Relaxed structures: Fm-3m Pt(110) on Pbcn Mo2C(010)

9 cells of Pt(110) on 4 of Mo2C(010), with [1-1-2] along [100]; the film is strained by +1.9% and −2.1% in the plane and +0.6% along its normal. The learned potential PET-MAD placed the film on the substrate, for up to three pairs of terminations. DFT then relaxed up to 6 Å on each side of the interface, with the rest of the substrate held and the rest of the film rigid, and the same atoms of each slab alone.

The interface (C32Mo64Pt81), relaxed in r2SCAN+rVV10:
177
Lattice="4.7209 0 0 0 20.829 0 0 0 38.4" pbc="T T F"
C 2.359 1.304 7.489
C 2.359 6.511 7.489
C 2.359 11.718 7.489
C 2.359 16.925 7.489
Mo 3.339 3.021 7.71
Mo 1.391 4.79 7.711
Mo 3.339 8.228 7.71
Mo 1.391 9.997 7.711
Mo 3.339 13.435 7.71
Mo 1.391 15.204 7.711
Mo 3.339 18.642 7.71
Mo 1.391 20.411 7.711
C 0.002 3.905 9.018
C 0.002 9.113 9.018
C 0.002 14.32 9.018
C 0.002 19.527 9.018
Mo 3.511 0.409 9.082
Mo 1.208 2.192 9.083
Mo 3.511 5.616 9.082
Mo 1.208 7.399 9.083
Mo 3.511 10.823 9.082
Mo 1.208 12.607 9.083
Mo 3.511 16.031 9.082
Mo 1.208 17.814 9.083
Mo 3.523 3.012 10.537
Mo 1.195 4.797 10.539
Mo 3.523 8.219 10.537
Mo 1.195 10.004 10.539
Mo 3.523 13.427 10.537
Mo 1.195 15.211 10.539
Mo 3.523 18.634 10.537
Mo 1.195 20.419 10.539
C 4.72 1.301 10.565
C 4.72 6.508 10.565
C 4.72 11.715 10.565
C 4.72 16.923 10.565
Mo 3.566 0.409 12.082
Mo 1.155 2.193 12.083
C 2.361 3.904 12.075
Mo 3.566 5.616 12.082
Mo 1.155 7.4 12.083
C 2.361 9.112 12.075
Mo 3.566 10.823 12.082
Mo 1.155 12.608 12.083
C 2.361 14.319 12.075
Mo 3.566 16.031 12.082
Mo 1.155 17.815 12.083
C 2.361 19.526 12.075
C 2.393 6.492 13.543
Mo 3.573 8.222 13.537
Mo 1.174 10.009 13.533
C 2.363 11.723 13.548
C 2.356 1.29 13.572
Mo 3.553 3.008 13.589
Mo 1.18 4.779 13.578
Mo 3.542 13.439 13.565
Mo 1.154 15.209 13.579
C 2.339 16.936 13.569
Mo 3.539 18.641 13.586
Mo 1.162 20.406 13.594
Mo 1.232 7.4 15.034
C 0.024 9.124 15.021
Mo 1.215 2.172 15.142
C 0.01 3.891 15.087
Mo 3.54 5.622 15.127
Mo 3.536 10.827 15.076
Mo 1.188 12.625 15.075
C 4.679 14.321 15.072
Mo 3.479 16.034 15.102
Mo 1.146 17.794 15.141
C 4.688 19.52 15.134
Mo 3.519 0.424 15.152
Mo 1.231 4.804 16.54
Mo 3.646 8.243 16.546
Mo 1.251 10.012 16.476
Mo 3.598 3.031 16.636
C 0.058 6.492 16.58
C 0.006 11.715 16.588
Mo 3.488 13.41 16.584
Mo 1.108 15.189 16.573
Mo 3.483 18.629 16.625
Mo 1.122 20.42 16.645
C 0.028 1.34 16.698
C 4.637 16.874 16.659
Mo 1.364 7.455 17.907
C 2.426 9.14 18.026
Mo 3.527 10.78 18.017
Mo 1.39 12.481 17.951
Mo 3.221 16.044 18.021
Mo 3.469 0.353 18.099
Mo 1.396 2.206 18.111
C 2.382 3.993 18.095
Mo 3.483 5.726 18.06
C 2.266 14.293 18.163
Mo 1.05 17.803 18.159
C 2.226 19.522 18.213
Pt 3.773 8.274 19.34
Pt 3.415 18.426 19.436
Pt 1.068 20.647 19.499
Pt 4.194 2.078 19.925
Pt 4.694 16.057 20.017
Pt 2.593 4.222 20.069
Pt 0.952 6.423 20.062
Pt 2.506 11.494 20.136
Pt 1.405 13.914 20.053
Pt 1.758 8.945 21.128
Pt 0.174 11.166 21.152
Pt 2.311 16.186 21.216
Pt 0.709 18.392 21.156
Pt 3.575 20.529 21.168
Pt 1.829 1.877 21.257
Pt 3.726 13.683 21.341
Pt 0.263 4.241 21.415
Pt 3.359 6.57 21.372
Pt 4.19 8.923 22.584
Pt 4.236 1.946 22.723
Pt 2.672 11.211 22.728
Pt 1.281 13.583 22.727
Pt 4.535 15.94 22.718
Pt 2.955 18.302 22.658
Pt 1.222 20.507 22.678
Pt 2.646 4.269 22.766
Pt 1.071 6.662 22.758
Pt 2.093 15.904 24.049
Pt 1.919 1.97 24.087
Pt 0.335 4.307 24.13
Pt 3.488 6.651 24.108
Pt 1.903 8.94 24.05
Pt 0.349 11.218 24.051
Pt 3.587 13.55 24.095
Pt 0.505 18.2 24.056
Pt 3.563 20.498 24.087
Pt 4.329 1.989 25.501
Pt 2.755 4.304 25.501
Pt 1.181 6.618 25.501
Pt 4.329 8.932 25.501
Pt 2.755 11.247 25.501
Pt 1.181 13.561 25.501
Pt 4.329 15.875 25.501
Pt 2.755 18.19 25.501
Pt 1.181 20.504 25.501
Pt 1.968 1.988 26.868
Pt 0.395 4.303 26.868
Pt 3.542 6.617 26.868
Pt 1.968 8.931 26.868
Pt 0.395 11.246 26.868
Pt 3.542 13.56 26.868
Pt 1.968 15.874 26.868
Pt 0.395 18.189 26.868
Pt 3.542 20.503 26.868
Pt 4.33 1.988 28.263
Pt 2.756 4.302 28.263
Pt 1.183 6.617 28.263
Pt 4.33 8.931 28.263
Pt 2.756 11.245 28.263
Pt 1.183 13.56 28.263
Pt 4.33 15.874 28.263
Pt 2.756 18.188 28.263
Pt 1.183 20.503 28.263
Pt 1.974 1.991 29.754
Pt 0.4 4.305 29.754
Pt 3.547 6.619 29.754
Pt 1.974 8.934 29.754
Pt 0.4 11.248 29.754
Pt 3.547 13.562 29.754
Pt 1.974 15.877 29.754
Pt 0.4 18.191 29.754
Pt 3.547 20.505 29.754
Pt 4.336 1.989 30.951
Pt 2.762 4.304 30.951
Pt 1.188 6.618 30.951
Pt 4.336 8.932 30.951
Pt 2.762 11.247 30.951
Pt 1.188 13.561 30.951
Pt 4.336 15.875 30.951
Pt 2.762 18.19 30.951
Pt 1.188 20.504 30.951

The strained slab of Fm-3m Pt(110) alone (Pt81), relaxed in r2SCAN+rVV10:
81
Lattice="4.7209 0 0 0 20.829 0 0 0 24" pbc="T T F"
Pt 4.328 2.005 6.588
Pt 2.754 4.319 6.588
Pt 1.181 6.633 6.588
Pt 4.328 8.948 6.588
Pt 2.754 11.262 6.588
Pt 1.18 13.577 6.588
Pt 4.328 15.89 6.588
Pt 2.754 18.205 6.588
Pt 1.181 20.519 6.588
Pt 1.968 1.998 7.758
Pt 0.394 4.313 7.758
Pt 3.541 6.627 7.758
Pt 1.968 8.942 7.758
Pt 0.394 11.256 7.758
Pt 3.541 13.57 7.758
Pt 1.968 15.884 7.758
Pt 0.394 18.199 7.758
Pt 3.541 20.513 7.758
Pt 4.328 1.982 9.274
Pt 2.755 4.297 9.274
Pt 1.181 6.611 9.274
Pt 4.328 8.925 9.273
Pt 2.755 11.24 9.273
Pt 1.181 13.554 9.274
Pt 4.328 15.868 9.274
Pt 2.755 18.183 9.273
Pt 1.181 20.497 9.273
Pt 1.968 1.977 10.605
Pt 0.394 4.292 10.605
Pt 3.541 6.606 10.605
Pt 1.968 8.92 10.605
Pt 0.394 11.235 10.605
Pt 3.541 13.549 10.605
Pt 1.968 15.863 10.605
Pt 0.394 18.178 10.605
Pt 3.541 20.492 10.605
Pt 4.327 1.976 12.01
Pt 2.753 4.291 12.01
Pt 1.18 6.605 12.01
Pt 4.327 8.919 12.01
Pt 2.753 11.234 12.01
Pt 1.18 13.548 12.01
Pt 4.327 15.862 12.01
Pt 2.753 18.177 12.01
Pt 1.18 20.491 12.01
Pt 1.967 1.975 13.377
Pt 0.393 4.29 13.377
Pt 3.541 6.604 13.377
Pt 1.967 8.918 13.377
Pt 0.393 11.233 13.377
Pt 3.541 13.547 13.377
Pt 1.967 15.861 13.377
Pt 0.393 18.176 13.377
Pt 3.541 20.49 13.377
Pt 4.329 1.975 14.772
Pt 2.755 4.289 14.772
Pt 1.181 6.603 14.772
Pt 4.329 8.918 14.772
Pt 2.755 11.232 14.772
Pt 1.181 13.546 14.772
Pt 4.329 15.861 14.772
Pt 2.755 18.175 14.772
Pt 1.181 20.489 14.772
Pt 1.972 1.978 16.263
Pt 0.398 4.292 16.263
Pt 3.546 6.606 16.263
Pt 1.972 8.921 16.263
Pt 0.398 11.235 16.263
Pt 3.546 13.549 16.263
Pt 1.972 15.864 16.263
Pt 0.398 18.178 16.263
Pt 3.546 20.492 16.263
Pt 4.334 1.976 17.46
Pt 2.76 4.291 17.46
Pt 1.187 6.605 17.46
Pt 4.334 8.919 17.46
Pt 2.76 11.234 17.46
Pt 1.187 13.548 17.46
Pt 4.334 15.862 17.46
Pt 2.76 18.177 17.46
Pt 1.187 20.491 17.46

The interface (C32Mo64Pt81), relaxed in r2SCAN+rVV10:
177
Lattice="4.7209 0 0 0 20.829 0 0 0 38.4" pbc="T T F"
C 2.359 3.9 7.503
C 2.359 9.107 7.503
C 2.359 14.315 7.503
C 2.359 19.522 7.503
Mo 3.609 0.239 7.836
Mo 1.107 2.352 7.838
Mo 3.609 5.447 7.836
Mo 1.107 7.559 7.838
Mo 3.609 10.654 7.836
Mo 1.107 12.766 7.838
Mo 3.609 15.861 7.836
Mo 1.107 17.974 7.838
C 2.36 1.297 9.034
Mo 3.623 3.008 9.05
Mo 1.098 4.793 9.05
C 2.36 6.504 9.034
Mo 3.623 8.215 9.05
Mo 1.098 10.001 9.05
C 2.36 11.711 9.034
Mo 3.623 13.423 9.05
Mo 1.098 15.208 9.05
C 2.36 16.919 9.034
Mo 3.623 18.63 9.05
Mo 1.098 20.415 9.05
Mo 3.509 0.425 10.626
Mo 1.21 2.175 10.625
C 0 3.903 10.634
Mo 3.509 5.632 10.626
Mo 1.21 7.382 10.625
C 0 9.111 10.634
Mo 3.509 10.839 10.626
Mo 1.21 12.59 10.625
C 0 14.318 10.634
Mo 3.509 16.047 10.626
Mo 1.21 17.797 10.625
C 0 19.525 10.634
C 0 1.301 12.094
Mo 3.513 3.016 12.091
Mo 1.206 4.793 12.095
C 0 6.508 12.094
Mo 3.513 8.223 12.091
Mo 1.206 10.001 12.095
C 0 11.716 12.094
Mo 3.513 13.43 12.091
Mo 1.206 15.208 12.095
C 0 16.923 12.094
Mo 3.513 18.637 12.091
Mo 1.206 20.415 12.095
C 2.327 3.901 13.647
Mo 1.128 7.383 13.631
C 2.349 9.095 13.622
Mo 3.567 10.808 13.595
Mo 1.179 12.626 13.582
C 2.386 14.358 13.621
Mo 3.552 0.434 13.657
Mo 1.127 2.18 13.663
Mo 3.53 5.626 13.652
Mo 3.597 16.081 13.668
Mo 1.18 17.815 13.664
C 2.377 19.533 13.661
Mo 1.125 10.009 15.034
C 2.385 11.725 15.033
Mo 3.641 13.459 15.021
Mo 3.492 3.022 15.136
Mo 1.054 4.753 15.111
C 2.282 6.492 15.122
Mo 3.542 8.21 15.086
Mo 1.194 15.249 15.069
Mo 3.626 18.707 15.139
Mo 1.171 20.398 15.149
C 2.327 1.3 15.163
C 2.396 16.99 15.175
Mo 1.129 7.395 16.648
Mo 3.516 10.826 16.552
Mo 1.286 12.609 16.555
C 0.103 14.342 16.622
Mo 3.447 0.371 16.713
Mo 1.159 2.252 16.689
C 4.56 3.914 16.701
Mo 3.318 5.618 16.708
C 4.698 9.118 16.657
Mo 3.564 16.024 16.662
C 0.075 19.539 16.747
Mo 1.462 17.914 16.86
Mo 3.546 13.288 17.849
Mo 1.264 10.093 17.901
Mo 3.35 8.257 17.97
C 0.024 11.687 18.012
Mo 1.416 15.17 17.989
Mo 3.33 2.981 18.145
Mo 0.978 4.938 18.069
C 0.146 16.812 18.111
C 4.564 6.574 18.155
Mo 3.785 18.512 18.205
Mo 1.191 20.602 18.176
C 4.575 1.332 18.26
Pt 1.268 12.642 19.296
Pt 3.482 0.113 19.537
Pt 1 2.494 19.508
Pt 1.763 18.621 19.816
Pt 2.51 4.751 20.016
Pt 3.929 6.933 20.074
Pt 0.561 9.269 20.071
Pt 3.384 14.225 20.098
Pt 0.298 16.399 20.066
Pt 1.23 0.19 21.087
Pt 3.124 2.389 21.138
Pt 0.095 4.601 21.245
Pt 2.916 9.428 21.242
Pt 4.364 11.722 21.237
Pt 4.155 18.807 21.188
Pt 1.514 7.046 21.372
Pt 2.675 16.463 21.401
Pt 1.097 14.134 21.453
Pt 3.624 0.207 22.622
Pt 0.662 2.398 22.64
Pt 2.029 11.743 22.615
Pt 2.298 4.742 22.729
Pt 3.797 7.068 22.749
Pt 0.528 9.446 22.733
Pt 1.897 18.776 22.664
Pt 3.531 14.054 22.793
Pt 0.347 16.462 22.767
Pt 1.278 0.197 24.066
Pt 2.948 2.474 24.058
Pt 4.559 4.773 24.071
Pt 1.359 7.132 24.114
Pt 2.87 9.462 24.07
Pt 4.408 11.749 24.067
Pt 1.237 14.066 24.137
Pt 2.781 16.424 24.128
Pt 4.346 18.759 24.061
Pt 3.649 0.199 25.505
Pt 0.502 2.514 25.505
Pt 2.076 4.828 25.505
Pt 3.649 7.142 25.505
Pt 0.502 9.457 25.505
Pt 2.076 11.771 25.505
Pt 3.649 14.085 25.505
Pt 0.502 16.4 25.505
Pt 2.076 18.714 25.505
Pt 1.289 0.2 26.872
Pt 2.863 2.515 26.872
Pt 4.437 4.829 26.872
Pt 1.289 7.143 26.872
Pt 2.863 9.457 26.872
Pt 4.437 11.772 26.872
Pt 1.289 14.086 26.872
Pt 2.863 16.401 26.872
Pt 4.437 18.715 26.872
Pt 3.651 0.201 28.267
Pt 0.504 2.515 28.267
Pt 2.077 4.829 28.267
Pt 3.651 7.144 28.267
Pt 0.504 9.458 28.267
Pt 2.077 11.772 28.267
Pt 3.651 14.087 28.267
Pt 0.504 16.401 28.267
Pt 2.077 18.715 28.267
Pt 1.294 0.198 29.758
Pt 2.868 2.512 29.758
Pt 4.441 4.827 29.758
Pt 1.294 7.141 29.758
Pt 2.868 9.455 29.758
Pt 4.441 11.77 29.758
Pt 1.294 14.084 29.758
Pt 2.868 16.398 29.758
Pt 4.441 18.713 29.758
Pt 3.656 0.199 30.955
Pt 0.509 2.514 30.955
Pt 2.083 4.828 30.955
Pt 3.656 7.142 30.955
Pt 0.509 9.457 30.955
Pt 2.083 11.771 30.955
Pt 3.656 14.085 30.955
Pt 0.509 16.4 30.955
Pt 2.083 18.714 30.955
